Relaxed structures from a DFT study of a free-standing (110) film of 8 cation layers cut from polar orthorhombic (Pca21) ZrO2; polar axis c, with 1 H2O taken up on each face per 37 Å² cell

They can include metastable forms, forms that only their symmetry keeps from distorting, and reference structures, such as a clean host or a free molecule. Many lattices were held, and may come from another functional. Learned potentials proposed many of the starting structures, and made any amorphous part.

A film (4 H, 34 O and 16 Zr atoms), relaxed in r2SCAN+rVV10:
54
Lattice="5.0847 0 0 0 7.3097 0 0 0 31.8" pbc="T T F"
H 2.183 3.396 6.982
O 1.797 2.974 7.75
H 2.908 1.473 8.572
O 2.979 0.769 9.238
O 0.018 5.344 9.328
Zr 1.249 3.66 9.56
O 2.463 5.383 9.601
Zr 1.216 7.002 9.83
O 0.422 1.689 9.959
O 2.996 3.195 10.626
Zr 3.793 5.198 11.109
Zr 3.825 1.478 11.233
O 0.407 3.995 11.523
O 5.05 6.886 11.482
O 2.505 7.12 11.508
O 5.064 1.729 12.941
O 3.017 4.694 12.961
O 2.526 1.908 13.107
Zr 1.248 0.041 13.248
Zr 1.239 3.571 13.333
O 0.516 5.54 13.836
O 3.074 7.049 14.311
Zr 3.78 1.715 14.804
Zr 3.776 5.238 14.92
O 5.057 3.385 15.046
O 0.532 0.628 15.163
O 2.515 3.54 15.2
O 3.074 1.156 16.634
O 5.056 5.555 16.598
O 2.514 5.709 16.75
Zr 1.234 3.857 16.876
Zr 1.238 0.07 16.994
O 0.529 2.046 17.483
O 3.059 3.555 17.959
Zr 3.791 1.743 18.549
Zr 3.78 5.524 18.463
O 5.066 7.186 18.689
O 0.475 4.401 18.837
O 2.52 0.057 18.858
O 5.046 1.975 20.291
O 2.507 2.21 20.317
O 2.951 5.098 20.276
Zr 1.283 0.308 20.568
Zr 1.252 3.898 20.687
O 0.453 5.901 21.17
O 2.966 0.097 21.837
Zr 3.758 2.095 21.971
O 5.006 3.712 22.196
Zr 3.792 5.435 22.241
O 2.561 3.753 22.472
O 0.436 1.018 22.565
H 0.363 0.312 23.23
O 4.342 6.122 24.05
H 4.727 5.7 24.818

A film (4 H, 34 O and 16 Zr atoms), relaxed in r2SCAN+rVV10:
54
Lattice="5.0847 0 0 0 7.3097 0 0 0 32" pbc="T T F"
H 1.739 3.617 7.005
O 1.565 3.157 7.826
H 1.922 1.32 7.866
O 1.996 0.434 8.263
O 4.995 5.292 9.52
Zr 1.155 3.605 9.709
Zr 1.133 6.978 9.826
O 2.357 5.339 9.872
O 0.243 1.671 10.049
O 2.828 3.088 10.804
Zr 3.771 5.237 11.266
O 2.498 0.059 11.473
Zr 3.943 1.599 11.542
O 0.206 3.83 11.721
O 5.024 6.888 11.676
O 2.917 4.808 13.101
O 0.081 1.695 13.189
Zr 1.327 0.004 13.358
O 2.605 1.945 13.364
Zr 1.264 3.578 13.496
O 0.497 5.535 13.972
O 3.103 7.052 14.478
Zr 3.84 1.701 15.031
Zr 3.81 5.253 15.1
O 0.008 3.392 15.209
O 0.563 0.567 15.337
O 2.552 3.578 15.38
O 3.08 1.156 16.828
O 5.079 5.536 16.782
O 2.542 5.716 16.942
Zr 1.267 3.852 17.053
Zr 1.255 0.062 17.171
O 0.527 2.044 17.637
O 3.072 3.548 18.153
Zr 3.813 1.737 18.745
Zr 3.804 5.518 18.653
O 0.001 7.183 18.868
O 0.495 4.39 19.023
O 2.543 0.055 19.054
O 5.072 1.965 20.479
O 2.533 2.206 20.511
O 2.972 5.096 20.465
Zr 1.31 0.301 20.76
Zr 1.276 3.894 20.87
O 0.472 5.896 21.352
O 2.988 0.091 22.033
Zr 3.784 2.09 22.164
O 5.032 3.707 22.381
Zr 3.816 5.429 22.431
O 2.587 3.75 22.664
O 0.458 1.011 22.758
H 0.38 0.303 23.421
O 4.384 6.113 24.236
H 4.783 5.687 24.995
